Relaxed structures from a DFT study of interstitial H near the interface of Si4O5N2 on Si(001)

They can include metastable forms and reference structures, such as a clean host or a free molecule. Learned potentials proposed many of the starting structures, and made any amorphous part.

A periodic cell (H7N22O54Si154, charge -1), relaxed in HSE06:
237
Lattice="11.5491 0 0 0 11.5491 0 -0.5436 -0.5228 28.8671" pbc="T T T"
O 10.915 7.281 0.156
O 3.298 11.317 0.335
O 0.391 11.352 0.319
Si 10.299 11.416 0.52
Si 9.302 3.829 0.57
O 5.147 6.029 0.607
Si 4.939 11.247 0.63
Si 2.197 3.565 0.663
Si 4.571 7.538 0.672
Si 5.181 3.29 0.83
Si 9.475 7.444 0.998
Si 2.273 7.584 1.039
Si 1.843 11.351 1.133
Si 9.565 1.786 1.827
O 5.556 8.076 1.849
Si 5.465 5.239 2.049
Si 1.797 5.522 2.042
Si 9.556 9.573 1.97
Si 5.478 1.459 2.134
Si 1.842 1.829 2.239
Si 9.381 5.512 2.224
Si 5.531 9.664 2.297
Si 1.815 9.424 2.391
Si 7.579 1.718 3.265
Si 11.357 1.858 3.421
Si 7.392 5.601 3.418
Si 11.401 5.555 3.435
Si 7.616 9.649 3.395
Si 3.649 5.561 3.521
Si 11.337 9.452 3.526
Si 3.698 1.723 3.64
Si 3.687 9.566 3.749
Si 7.493 3.646 4.734
Si 7.497 7.606 4.707
Si 7.581 -0.067 4.822
Si 11.353 7.495 4.82
Si 11.362 11.447 4.791
Si 3.699 3.684 4.925
Si 11.376 3.701 4.867
Si 3.696 7.514 4.884
Si 3.64 11.447 5.061
Si 9.403 7.531 6.141
Si 9.474 -0.107 6.197
Si 1.744 3.682 6.244
Si 5.645 3.671 6.22
Si 9.408 3.698 6.161
Si 1.732 7.532 6.194
Si 5.641 7.556 6.19
Si 5.658 11.425 6.227
Si 1.665 11.433 6.261
Si 9.41 5.625 7.538
Si 1.707 9.473 7.542
Si 9.438 9.478 7.514
Si 1.721 1.78 7.619
Si 5.627 1.768 7.596
Si 9.448 1.795 7.57
Si 1.743 5.628 7.585
Si 5.648 5.625 7.554
Si 5.617 9.481 7.558
Si 3.681 1.751 8.923
Si 7.536 1.754 8.947
Si 3.7 5.636 8.919
Si 11.344 5.631 8.922
Si 3.648 9.495 8.877
Si 7.535 9.49 8.919
Si 11.352 9.485 8.905
Si 11.356 1.782 8.957
Si 7.531 5.638 8.952
Si -0.185 -0.156 10.306
Si 3.673 -0.166 10.288
Si 7.508 -0.159 10.33
Si -0.174 3.699 10.293
Si 3.688 3.678 10.258
Si 7.524 3.684 10.266
Si -0.19 7.582 10.268
Si 3.671 7.595 10.259
Si 7.51 7.585 10.293
Si 9.436 3.648 11.613
Si 1.774 3.665 11.635
Si 5.606 3.686 11.62
Si 1.739 7.56 11.63
Si 9.448 7.619 11.631
Si 5.574 7.712 11.642
Si 1.76 -0.166 11.663
Si 5.562 -0.207 11.691
Si 9.446 -0.164 11.68
Si 9.482 5.62 12.835
Si 5.541 5.706 12.82
Si 1.75 1.756 13.05
Si 5.572 1.75 12.992
Si 9.444 1.758 13.042
Si 1.761 5.598 12.958
Si 1.753 9.465 13.03
Si 9.415 9.499 13.092
Si 5.438 9.527 13.213
Si 7.512 5.77 14.029
Si -0.211 5.45 14.245
Si 3.714 5.673 14.295
Si -0.186 1.713 14.427
Si 7.483 1.714 14.37
Si 3.692 1.835 14.415
Si -0.169 9.425 14.386
Si 7.488 9.625 14.479
Si 3.331 9.456 14.809
Si 7.339 3.849 15.272
Si -0.09 7.373 15.526
Si 7.547 7.55 15.566
Si 3.615 3.815 15.728
H 2.015 9.423 15.728
Si -0.168 -0.227 15.795
Si 3.737 -0.019 15.839
Si -0.257 3.616 15.817
Si 3.777 7.414 15.896
Si 7.621 -0.03 16.042
Si 9.075 3.859 16.738
Si 5.637 4.428 16.785
Si 9.507 7.076 16.75
Si 1.719 6.845 16.924
Si 5.823 6.766 16.932
Si 1.742 0.258 17.014
H 1.629 1.751 17.089
Si 1.703 4.364 17.056
Si 5.582 -0.02 17.306
N 9.301 5.426 17.409
Si 9.691 -0.033 17.456
O 8.31 2.763 17.775
O 1.403 7.787 18.243
O 5.358 10.133 18.207
O 6.044 3.942 18.338
N 5.663 1.347 18.445
N 9.764 7.637 18.396
O 9.484 10.239 18.443
O 10.245 1.111 18.538
O 6.307 6.969 18.496
Si 6.912 2.598 18.604
O 1.983 3.715 18.552
Si 9.704 6.017 18.937
Si 1.846 -0.041 19.339
Si 9.395 8.944 19.399
O 11.13 5.461 19.469
Si 4.43 9.955 19.545
N 3.56 -0.093 19.62
O 3.426 8.677 19.57
Si 1.821 8.369 19.677
Si 4.544 1.327 19.791
Si 7.152 7.074 19.871
Si 10.874 1.316 20.034
N 1.048 1.494 19.96
Si 1.922 3.045 20.026
N 7.81 8.678 20.007
N 1.196 9.99 20.031
O 7.414 2.32 20.11
N 8.495 5.939 20.125
N 3.483 2.528 20.575
O 1.363 7.114 20.696
O 10.384 9.027 20.738
O 7.562 -0.297 20.834
Si 0.451 5.716 20.816
O 5.418 9.717 20.804
O 10.623 -0.012 20.911
O 10.15 2.481 20.908
H 6.158 6.857 20.926
O 1.327 4.307 20.971
Si 7.018 9.746 21.063
Si 7.046 1.192 21.234
Si -0.086 10.187 21.159
N 5.369 1.17 21.345
Si 9.021 5.652 21.725
N 10.753 5.884 22.032
H 2.906 0.519 22.09
Si 3.878 1.614 22.067
O 8.646 4.16 22.217
Si 9.253 2.669 22.263
O 7.985 1.668 22.462
O 8.092 6.681 22.568
O 7.307 9.257 22.596
O 0.554 10.356 22.657
Si 7.22 7.809 23.311
O 5.633 7.424 23.372
O 3.95 2.044 23.643
O 10.158 2.439 23.575
H 1.282 4.774 23.71
Si 10.954 6.168 23.718
O 10.79 7.749 24.083
Si 1.008 10.882 24.145
H 7.077 4.379 24.343
N 0.85 5.461 24.311
O 3.227 8.079 24.345
O 2.506 -0.057 24.367
O 9.643 5.541 24.459
O 0.041 0.536 24.608
Si 4.709 7.508 24.695
Si 3.582 1.042 24.909
Si 10.485 1.655 24.942
N 7.819 7.75 24.918
N 0.881 9.48 25.12
N 7.113 4.952 25.173
Si 8.38 6.095 25.312
O 4.905 0.261 25.422
O 4.612 6.026 25.381
Si 10.909 8.753 25.353
Si 2.194 8.491 25.545
O 9.786 9.903 25.467
O 9.215 0.909 25.615
N 5.37 8.618 25.83
O 11.014 2.759 25.986
Si 1.342 5.541 25.961
Si 7.051 8.832 26.037
N 7.267 10.553 26.037
O 3.044 1.957 26.13
Si 5.741 5.144 26.174
O 1.808 7.066 26.217
Si 8.897 11.011 26.264
O 2.473 4.466 26.387
Si 5.917 -0.086 26.658
O 10.9 7.906 26.724
O 2.953 9.364 26.659
N 5.098 3.678 26.801
N 8.872 6.169 26.934
Si 3.404 3.291 27.013
N -0.004 5.244 27
Si 4.446 9.096 27.183
O 6.462 1.295 27.305
Si -0.402 3.605 27.348
O 6.304 6.028 27.425
Si 10.461 6.506 27.421
O 7.449 8.38 27.55
Si 6.067 2.749 27.938
Si 7.634 6.799 27.944
N 5.087 10.535 27.886
O 9.217 11.013 27.856
O 0.709 2.842 28.223
O 4.367 7.891 28.238
O 9.87 3.582 28.301
O 7.423 3.42 28.499
H 1.214 7.287 28.547
N 3.183 2.996 28.726

A periodic cell (H7N22O54Si154, net moment 1 μB), relaxed in HSE06:
237
Lattice="11.5491 0 0 0 11.5491 0 -0.5436 -0.5228 28.8671" pbc="T T T"
O 10.913 7.284 0.163
O 3.302 11.322 0.338
O 0.393 11.355 0.32
Si 10.302 11.418 0.518
Si 9.299 3.833 0.575
O 5.152 6.031 0.608
Si 4.942 11.25 0.63
Si 2.198 3.564 0.66
Si 4.574 7.539 0.672
Si 5.185 3.292 0.83
Si 9.472 7.447 1.001
Si 2.276 7.585 1.034
Si 1.846 11.353 1.131
Si 9.568 1.788 1.826
O 5.557 8.076 1.854
Si 5.469 5.24 2.047
Si 1.8 5.524 2.036
Si 9.558 9.576 1.968
Si 5.484 1.461 2.134
Si 1.845 1.831 2.237
Si 9.38 5.515 2.227
Si 5.535 9.666 2.295
Si 1.82 9.424 2.387
Si 7.585 1.722 3.263
Si 11.361 1.862 3.416
Si 7.393 5.604 3.42
Si 11.406 5.56 3.428
Si 7.621 9.653 3.391
Si 3.652 5.564 3.516
Si 11.342 9.454 3.519
Si 3.703 1.726 3.635
Si 3.691 9.569 3.744
Si 7.502 3.65 4.733
Si 7.503 7.611 4.704
Si 7.588 -0.064 4.816
Si 11.361 7.498 4.813
Si 11.371 11.449 4.779
Si 3.707 3.688 4.918
Si 11.386 3.708 4.858
Si 3.703 7.517 4.878
Si 3.647 11.45 5.054
Si 9.413 7.535 6.133
Si 9.486 -0.104 6.183
Si 1.752 3.688 6.234
Si 5.652 3.675 6.215
Si 9.422 3.707 6.154
Si 1.74 7.536 6.187
Si 5.647 7.559 6.184
Si 5.665 11.428 6.219
Si 1.671 -0.112 6.251
Si 9.472 1.798 7.549
Si 5.656 5.63 7.55
Si 9.426 5.633 7.535
Si 1.715 9.478 7.532
Si 5.626 9.485 7.549
Si 9.453 9.483 7.501
Si 1.731 1.784 7.604
Si 5.637 1.769 7.589
Si 1.752 5.631 7.575
Si 3.686 1.758 8.909
Si 7.562 1.766 8.916
Si 11.373 1.784 8.946
Si 3.705 5.638 8.91
Si 7.544 5.637 8.943
Si 11.36 5.638 8.92
Si 3.657 9.502 8.864
Si 7.55 9.495 8.901
Si 11.364 9.492 8.897
Si 3.694 3.68 10.249
Si 3.67 7.603 10.245
Si -0.162 -0.152 10.301
Si 3.674 -0.159 10.272
Si 7.551 -0.142 10.292
Si -0.167 3.699 10.28
Si 7.543 3.679 10.252
Si -0.169 7.595 10.264
Si 7.543 7.59 10.274
Si 5.597 -0.125 11.625
Si 9.448 3.645 11.603
Si 1.776 3.667 11.619
Si 5.621 3.682 11.595
Si 1.753 7.569 11.641
Si 9.473 7.608 11.627
Si 5.592 7.673 11.597
Si 1.776 -0.158 11.675
Si 9.47 -0.153 11.67
Si 9.489 5.609 12.834
Si 5.556 5.688 12.803
Si 1.747 5.595 12.943
Si 1.751 1.77 13.049
Si 5.565 1.777 13.008
Si 9.441 1.761 13.04
Si 1.813 9.474 13.064
Si 9.465 9.499 13.07
Si 5.657 9.564 13.06
Si 7.516 5.776 14.018
Si -0.208 5.426 14.242
Si 3.715 5.677 14.241
Si -0.187 1.702 14.419
Si 7.482 1.73 14.372
Si 3.67 1.864 14.436
Si -0.133 9.429 14.398
Si 3.763 9.562 14.444
Si 7.569 9.639 14.506
Si 7.322 3.867 15.27
Si -0.159 7.357 15.503
Si 7.566 7.548 15.554
Si 4.182 7.551 15.562
Si 3.59 3.873 15.748
Si -0.185 -0.229 15.807
Si 3.732 -0.055 15.81
Si -0.292 3.593 15.819
Si 7.619 -0.005 16.052
H 2.817 7.195 16.579
Si 9.047 3.861 16.745
Si 5.624 4.462 16.782
Si 9.48 7.074 16.764
Si 5.899 6.79 16.943
Si 1.741 0.18 17.029
H 1.715 1.68 17.033
Si 1.636 4.32 17.083
Si 1.404 6.766 17.078
Si 5.569 -0.031 17.308
N 9.292 5.422 17.419
Si 9.674 -0.036 17.474
O 8.281 2.755 17.766
O 5.337 10.118 18.191
O 6.022 3.946 18.325
O 1.239 7.827 18.312
N 5.634 1.343 18.433
N 9.74 7.635 18.403
O 9.467 10.233 18.45
O 10.234 1.113 18.538
O 6.298 6.979 18.523
Si 6.882 2.598 18.598
O 1.959 3.66 18.553
Si 9.692 6.015 18.952
Si 1.834 -0.057 19.373
Si 9.379 8.941 19.415
O 11.132 5.478 19.474
O 3.381 8.667 19.526
Si 4.407 9.933 19.532
N 3.549 -0.107 19.613
Si 1.782 8.373 19.728
Si 4.527 1.314 19.796
Si 7.148 7.069 19.901
Si 10.853 1.31 20.044
N 1.03 1.472 19.967
Si 1.905 3.021 20.044
N 7.8 8.673 20.023
O 7.387 2.315 20.101
N 8.489 5.93 20.139
N 1.186 9.995 20.085
N 3.466 2.511 20.58
O 1.371 7.096 20.731
O 10.376 9.022 20.746
O 7.534 -0.305 20.822
Si 0.441 5.706 20.839
O 5.394 9.687 20.787
O 10.584 -0.017 20.914
O 10.137 2.485 20.907
H 6.148 6.843 20.947
O 1.31 4.289 20.97
Si 6.994 9.74 21.071
Si 7.032 1.187 21.231
Si -0.115 10.194 21.193
N 5.355 1.158 21.342
Si 9.012 5.648 21.745
N 10.744 5.875 22.045
H 2.9 0.503 22.094
Si 3.869 1.601 22.078
O 8.631 4.154 22.227
Si 9.243 2.666 22.271
O 7.977 1.66 22.452
O 8.085 6.691 22.567
O 7.281 9.261 22.603
O 0.515 10.375 22.685
Si 7.208 7.811 23.322
O 5.625 7.419 23.377
O 3.944 2.039 23.646
O 10.153 2.43 23.574
H 1.244 4.732 23.741
Si 10.951 6.166 23.733
O 10.793 7.747 24.091
Si 0.997 10.892 24.172
N 0.848 5.46 24.318
O 3.222 8.084 24.349
O 2.5 -0.056 24.372
H 7.072 4.379 24.351
O 9.632 5.542 24.458
O 0.043 0.551 24.64
Si 4.701 7.509 24.702
Si 3.577 1.041 24.918
N 7.816 7.753 24.923
Si 10.475 1.663 24.955
N 0.876 9.484 25.132
N 7.105 4.957 25.177
Si 8.374 6.096 25.32
O 4.902 0.262 25.424
O 4.603 6.028 25.389
Si 10.905 8.756 25.361
O 9.782 9.908 25.463
O 9.204 0.914 25.619
Si 2.191 8.496 25.552
N 5.367 8.62 25.833
O 10.993 2.778 25.989
Si 1.341 5.545 25.97
Si 7.047 8.834 26.043
N 7.264 10.554 26.038
O 3.04 1.96 26.134
Si 5.735 5.148 26.179
O 1.802 7.071 26.219
Si 8.893 11.013 26.265
O 2.471 4.468 26.394
Si 5.917 -0.083 26.659
O 10.892 7.912 26.733
O 2.951 9.368 26.666
N 5.097 3.679 26.804
N 8.87 6.169 26.94
Si 3.403 3.293 27.017
N -0.003 5.251 27.009
Si 4.445 9.099 27.186
O 6.463 1.298 27.305
Si -0.404 3.613 27.356
O 6.301 6.031 27.428
Si 10.459 6.51 27.428
O 7.447 8.382 27.556
Si 6.069 2.752 27.937
Si 7.63 6.801 27.948
N 5.088 10.538 27.888
O 9.218 11.013 27.856
O 0.712 2.842 28.217
O 4.37 7.897 28.243
O 9.878 3.593 28.321
O 7.426 3.422 28.497
H 1.216 7.292 28.543
N 3.186 2.996 28.73

A periodic cell (H7N22O54Si154, charge +1), relaxed in HSE06:
237
Lattice="11.5491 0 0 0 11.5491 0 -0.5436 -0.5228 28.8671" pbc="T T T"
O 10.913 7.283 0.166
O 3.297 11.323 0.338
O 0.388 11.356 0.323
Si 10.297 11.418 0.516
Si 9.297 3.833 0.572
O 5.145 6.031 0.609
Si 4.937 11.25 0.626
Si 2.196 3.563 0.66
Si 4.569 7.54 0.673
Si 5.183 3.29 0.829
Si 9.471 7.446 1
Si 2.269 7.587 1.032
Si 1.841 11.354 1.13
Si 9.561 1.789 1.823
O 5.543 8.074 1.863
Si 5.463 5.24 2.046
Si 1.793 5.525 2.034
Si 9.552 9.577 1.965
Si 5.477 1.459 2.134
Si 1.839 1.831 2.237
Si 9.376 5.514 2.226
Si 5.526 9.668 2.293
Si 1.812 9.425 2.386
Si 7.577 1.723 3.259
Si 11.353 1.864 3.414
Si 7.386 5.606 3.415
Si 11.399 5.561 3.427
Si 7.613 9.655 3.386
Si 3.644 5.566 3.513
Si 11.333 9.458 3.518
Si 3.696 1.728 3.634
Si 3.682 9.573 3.744
Si 7.49 3.651 4.728
Si 7.492 7.614 4.697
Si 7.577 -0.062 4.813
Si 11.349 7.5 4.809
Si 11.358 11.453 4.779
Si 3.695 3.69 4.915
Si 11.374 3.708 4.858
Si 3.692 7.519 4.873
Si 3.635 11.454 5.054
Si 9.399 7.538 6.126
Si 1.658 -0.107 6.25
Si 9.471 -0.099 6.184
Si 1.741 3.689 6.231
Si 5.641 3.677 6.211
Si 9.406 3.708 6.151
Si 1.728 7.538 6.181
Si 5.636 7.561 6.177
Si 5.655 11.432 6.215
Si 5.644 5.633 7.542
Si 9.41 5.637 7.527
Si 1.699 9.48 7.525
Si 5.613 9.487 7.541
Si 9.436 9.485 7.496
Si 1.715 1.788 7.605
Si 5.622 1.773 7.585
Si 9.446 1.804 7.554
Si 1.737 5.635 7.57
Si 3.673 1.764 8.907
Si 7.534 1.772 8.929
Si 11.351 1.795 8.942
Si 3.693 5.639 8.901
Si 7.529 5.639 8.936
Si 11.343 5.64 8.91
Si 3.641 9.505 8.853
Si 7.533 9.498 8.897
Si 11.347 9.494 8.888
Si 3.678 3.688 10.247
Si 3.652 7.606 10.232
Si 3.651 -0.159 10.264
Si 7.528 -0.148 10.299
Si 11.351 -0.147 10.285
Si -0.188 3.709 10.279
Si 7.52 3.693 10.261
Si -0.19 7.596 10.254
Si 7.532 7.591 10.265
Si 1.742 -0.131 11.646
Si 5.565 -0.127 11.63
Si 1.759 3.675 11.613
Si 5.596 3.696 11.607
Si 9.429 3.651 11.607
Si 1.737 7.563 11.624
Si 9.456 7.609 11.622
Si 5.575 7.663 11.581
Si 9.448 -0.151 11.675
Si 9.476 5.618 12.835
Si 5.551 5.705 12.825
Si 1.726 5.601 12.944
Si 1.725 1.779 13.04
Si 5.564 1.78 13.004
Si 9.434 1.766 13.04
Si 1.729 9.488 13.014
Si 5.671 9.54 13.058
Si 9.441 9.494 13.069
Si 7.513 5.775 14.037
Si -0.224 5.434 14.25
Si 3.687 5.653 14.25
Si 3.695 9.774 14.301
Si -0.198 1.71 14.425
Si 7.478 1.722 14.372
Si 3.66 1.871 14.401
Si -0.169 9.427 14.412
Si 7.56 9.637 14.527
Si 7.33 3.856 15.275
Si -0.139 7.358 15.526
H 3.66 8.701 15.54
Si 7.533 7.546 15.58
Si 3.589 3.831 15.741
Si -0.198 -0.224 15.805
Si 3.72 0.012 15.826
Si -0.289 3.602 15.826
Si 3.728 7.164 16.049
Si 7.619 -0.004 16.061
Si 9.053 3.856 16.757
Si 5.625 4.41 16.791
Si 9.477 7.069 16.79
Si 1.718 0.195 17.033
H 1.68 1.694 17.026
Si 5.858 6.748 16.991
Si 1.596 6.813 16.994
Si 1.662 4.328 17.078
Si 5.577 -0.037 17.313
N 9.288 5.419 17.428
Si 9.677 -0.042 17.487
O 8.287 2.745 17.767
O 5.325 10.103 18.17
O 6.022 3.919 18.333
O 1.352 7.83 18.252
N 5.644 1.328 18.436
N 9.759 7.626 18.416
O 9.467 10.219 18.446
O 10.239 1.107 18.54
O 1.974 3.674 18.548
O 6.326 6.936 18.535
Si 6.895 2.577 18.611
Si 9.703 6.004 18.966
Si 1.841 -0.059 19.375
Si 9.388 8.934 19.427
O 11.141 5.456 19.469
O 3.41 8.66 19.544
Si 4.419 9.934 19.538
N 3.556 -0.11 19.603
Si 1.807 8.367 19.707
Si 4.535 1.31 19.804
Si 7.163 7.054 19.927
Si 10.863 1.308 20.049
N 1.04 1.474 19.957
Si 1.919 3.023 20.041
N 7.806 8.663 20.024
O 7.401 2.301 20.107
N 8.5 5.919 20.148
N 1.193 9.984 20.062
N 3.478 2.509 20.576
O 1.368 7.094 20.693
O 7.553 -0.31 20.825
Si 0.448 5.699 20.834
O 10.386 9.017 20.75
O 5.414 9.7 20.782
O 10.604 -0.026 20.906
O 10.143 2.478 20.91
O 1.324 4.287 20.966
H 6.146 6.836 20.957
Si 7.011 9.737 21.079
Si 7.044 1.177 21.245
Si -0.096 10.184 21.192
N 5.364 1.153 21.344
Si 9.023 5.642 21.76
N 10.757 5.873 22.043
H 2.906 0.503 22.088
Si 3.878 1.599 22.084
O 8.639 4.148 22.23
Si 9.253 2.661 22.28
O 7.986 1.655 22.461
O 8.088 6.694 22.558
O 7.293 9.257 22.607
O 0.544 10.369 22.674
Si 7.213 7.807 23.33
O 5.629 7.42 23.375
O 3.952 2.038 23.648
O 10.168 2.429 23.576
Si 10.96 6.167 23.737
H 1.227 4.705 23.759
O 10.8 7.747 24.09
Si 1.008 10.887 24.172
N 0.853 5.457 24.32
O 3.226 8.081 24.348
O 2.51 -0.058 24.368
H 7.077 4.367 24.357
O 9.632 5.542 24.447
O 0.048 0.544 24.63
Si 4.704 7.505 24.702
Si 3.583 1.038 24.922
N 7.822 7.747 24.926
Si 10.485 1.657 24.957
N 0.881 9.481 25.13
N 7.109 4.952 25.178
Si 8.378 6.089 25.322
O 4.909 0.262 25.425
O 4.607 6.024 25.385
Si 10.909 8.754 25.363
O 9.786 9.905 25.463
O 9.21 0.911 25.616
Si 2.196 8.493 25.551
N 5.371 8.615 25.834
O 11.002 2.773 25.989
Si 1.345 5.543 25.974
Si 7.051 8.831 26.045
N 7.267 10.551 26.038
O 3.041 1.957 26.134
Si 5.737 5.144 26.178
O 1.805 7.069 26.22
Si 8.895 11.01 26.264
O 2.473 4.465 26.395
Si 5.921 -0.085 26.661
O 10.895 7.909 26.733
O 2.954 9.366 26.664
N 5.098 3.675 26.804
N 8.874 6.164 26.942
Si 3.404 3.291 27.017
N -0.001 5.247 27.013
Si 4.447 9.097 27.186
O 6.468 1.295 27.309
Si -0.403 3.61 27.357
O 6.301 6.029 27.428
Si 10.462 6.508 27.431
O 7.451 8.379 27.557
Si 6.07 2.749 27.936
Si 7.631 6.796 27.946
N 5.089 10.537 27.889
O 9.216 11.013 27.856
O 0.709 2.836 28.222
O 4.371 7.899 28.248
O 9.876 3.588 28.319
O 7.422 3.425 28.501
H 1.209 7.296 28.542
N 3.184 2.994 28.731

A periodic cell (H7N22O54Si154, net moment 1 μB), relaxed in HSE06:
237
Lattice="11.5491 0 0 0 11.5491 0 -0.5436 -0.5228 28.8671" pbc="T T T"
O 10.911 7.282 0.16
O 3.297 11.32 0.333
O 0.388 11.353 0.318
Si 10.297 11.418 0.51
Si 9.296 3.832 0.572
O 5.147 6.03 0.608
Si 4.938 11.248 0.622
Si 2.196 3.563 0.658
Si 4.571 7.539 0.671
Si 5.183 3.289 0.827
Si 9.469 7.445 0.995
Si 2.271 7.585 1.031
Si 1.842 11.352 1.127
Si 9.561 1.787 1.822
O 5.546 8.074 1.859
Si 5.463 5.238 2.046
Si 1.794 5.523 2.035
Si 9.552 9.576 1.963
Si 5.477 1.457 2.13
Si 1.839 1.829 2.234
Si 9.374 5.514 2.225
Si 5.527 9.667 2.292
Si 1.813 9.424 2.386
Si 7.576 1.72 3.259
Si 11.354 1.861 3.413
Si 7.387 5.603 3.418
Si 11.398 5.558 3.428
Si 7.613 9.654 3.387
Si 3.645 5.563 3.514
Si 11.333 9.456 3.518
Si 3.696 1.724 3.631
Si 3.683 9.57 3.745
Si 7.49 3.646 4.73
Si 7.492 7.612 4.699
Si 7.577 -0.063 4.814
Si 11.35 7.497 4.811
Si 11.36 11.451 4.781
Si 3.695 3.685 4.915
Si 11.374 3.704 4.859
Si 3.694 7.516 4.877
Si 3.636 11.452 5.055
Si 9.399 7.534 6.129
Si 9.472 -0.099 6.186
Si 1.741 3.685 6.234
Si 5.639 3.673 6.213
Si 9.407 3.699 6.155
Si 1.729 7.536 6.185
Si 5.638 7.559 6.183
Si 5.655 11.431 6.219
Si 1.661 -0.11 6.253
Si 5.643 5.627 7.546
Si 9.409 5.628 7.526
Si 1.703 9.478 7.53
Si 5.614 9.486 7.546
Si 9.438 9.484 7.495
Si 1.717 1.785 7.611
Si 5.622 1.771 7.592
Si 9.448 1.797 7.567
Si 1.739 5.63 7.573
Si 3.674 1.761 8.917
Si 7.532 1.766 8.941
Si 3.693 5.64 8.909
Si 7.529 5.627 8.939
Si 11.341 5.633 8.908
Si 3.644 9.502 8.861
Si 7.538 9.497 8.898
Si 11.346 9.492 8.889
Si 11.358 1.786 8.955
Si -0.193 7.59 10.247
Si 3.652 7.606 10.245
Si -0.183 -0.158 10.301
Si 3.654 -0.162 10.275
Si 7.523 -0.154 10.311
Si -0.184 3.708 10.284
Si 3.682 3.687 10.254
Si 7.522 3.686 10.279
Si 7.528 7.585 10.255
Si 5.563 -0.157 11.648
Si 9.439 3.645 11.623
Si 1.763 3.684 11.619
Si 5.594 3.694 11.627
Si 1.724 7.57 11.624
Si 9.449 7.601 11.608
Si 5.585 7.67 11.583
Si 1.755 -0.166 11.672
Si 9.451 -0.151 11.677
Si 9.485 5.62 12.84
Si 5.546 5.717 12.831
Si 1.753 5.617 12.949
Si 1.73 1.773 13.022
Si 5.573 1.757 13.005
Si 9.422 9.486 13.048
Si 9.45 1.757 13.064
Si 1.769 9.466 13.061
Si 5.605 9.532 13.098
Si 7.519 5.777 14.037
Si -0.207 5.465 14.249
Si 3.7 5.759 14.276
Si -0.163 1.73 14.444
Si 7.482 1.728 14.382
Si 3.656 1.919 14.364
Si -0.193 9.431 14.374
Si 3.685 9.401 14.462
Si 7.541 9.621 14.503
Si 7.34 3.863 15.29
Si -0.119 7.388 15.535
Si 7.534 7.545 15.582
Si 3.614 3.892 15.671
Si -0.211 -0.226 15.787
Si -0.261 3.634 15.827
Si 3.739 7.5 15.891
Si 7.599 -0.021 16.041
Si 3.597 0.609 16.285
Si 9.073 3.869 16.762
Si 5.623 4.44 16.785
Si 9.491 7.086 16.773
Si 5.793 6.794 16.946
Si 1.69 6.858 16.933
H 2.005 9.571 16.929
Si 1.716 4.369 17.031
Si 1.724 11.029 17.022
H 3.368 1.782 17.229
Si 5.594 -0.01 17.354
N 9.305 5.436 17.416
Si 9.662 -0.043 17.462
O 8.316 2.791 17.813
O 5.347 10.099 18.166
O 6.014 3.918 18.326
O 1.384 7.691 18.312
N 9.77 7.639 18.408
O 9.476 10.227 18.439
O 10.221 1.108 18.517
N 5.76 1.3 18.529
O 1.988 3.686 18.506
O 6.305 6.969 18.5
Si 6.926 2.611 18.654
Si 9.712 6.019 18.952
Si 1.847 -0.103 19.338
Si 9.392 8.941 19.416
O 11.138 5.458 19.471
Si 4.432 9.925 19.523
N 3.569 -0.115 19.587
O 3.434 8.641 19.55
Si 1.835 8.319 19.725
Si 4.56 1.3 19.807
N 1.06 1.456 19.866
Si 7.152 7.071 19.882
Si 10.882 1.297 20.005
Si 1.935 3.013 19.985
N 7.806 8.677 20.007
N 8.496 5.935 20.128
N 1.222 9.937 20.093
O 7.412 2.38 20.173
N 3.486 2.504 20.558
O 1.389 7.068 20.746
O 7.556 -0.29 20.826
Si 0.457 5.68 20.828
O 10.377 9.018 20.753
O 5.421 9.71 20.781
O 10.646 -0.034 20.874
O 10.175 2.457 20.898
O 1.322 4.257 20.936
H 6.151 6.848 20.928
Si 7.017 9.752 21.064
Si -0.082 10.166 21.186
Si 7.047 1.199 21.255
N 5.365 1.156 21.37
Si 9.023 5.638 21.733
N 10.757 5.861 22.036
H 2.891 0.517 22.081
Si 3.87 1.609 22.074
O 8.658 4.139 22.207
Si 9.273 2.651 22.258
O 8.011 1.644 22.474
O 8.09 6.675 22.561
O 7.304 9.254 22.592
O 0.525 10.368 22.685
Si 7.219 7.804 23.311
O 5.632 7.422 23.368
O 3.932 2.046 23.645
O 10.188 2.43 23.564
H 1.238 4.708 23.748
Si 10.957 6.158 23.724
O 10.801 7.739 24.085
Si 1.006 10.885 24.171
H 7.079 4.367 24.349
N 0.851 5.449 24.315
O 3.227 8.079 24.344
O 2.51 -0.064 24.369
O 9.637 5.536 24.453
O 0.055 0.544 24.645
Si 4.708 7.506 24.693
Si 3.578 1.04 24.914
Si 10.486 1.659 24.947
N 7.822 7.747 24.915
N 0.881 9.477 25.131
N 7.11 4.949 25.173
Si 8.379 6.089 25.312
O 4.908 0.265 25.418
O 4.609 6.024 25.378
Si 10.909 8.749 25.355
Si 2.196 8.488 25.548
O 9.786 9.901 25.458
O 9.209 0.909 25.603
N 5.373 8.615 25.828
O 10.993 2.773 25.989
Si 1.342 5.538 25.966
Si 7.053 8.83 26.034
N 7.267 10.551 26.031
O 3.041 1.952 26.135
Si 5.738 5.143 26.172
O 1.805 7.064 26.215
Si 8.897 11.011 26.254
O 2.472 4.463 26.391
Si 5.92 -0.086 26.653
O 10.894 7.907 26.728
O 2.955 9.358 26.663
N 5.097 3.675 26.8
N 8.872 6.163 26.935
Si 3.403 3.289 27.014
N -0.002 5.246 27.009
Si 4.45 9.094 27.181
O 6.465 1.294 27.305
Si -0.405 3.609 27.354
O 6.301 6.027 27.423
Si 10.459 6.506 27.424
O 7.451 8.378 27.547
O 9.219 11.016 27.847
Si 6.069 2.748 27.933
Si 7.631 6.797 27.94
N 5.089 10.535 27.882
O 0.709 2.837 28.218
O 4.377 7.895 28.244
O 9.877 3.591 28.321
O 7.424 3.421 28.495
H 1.21 7.292 28.541
N 3.184 2.995 28.728
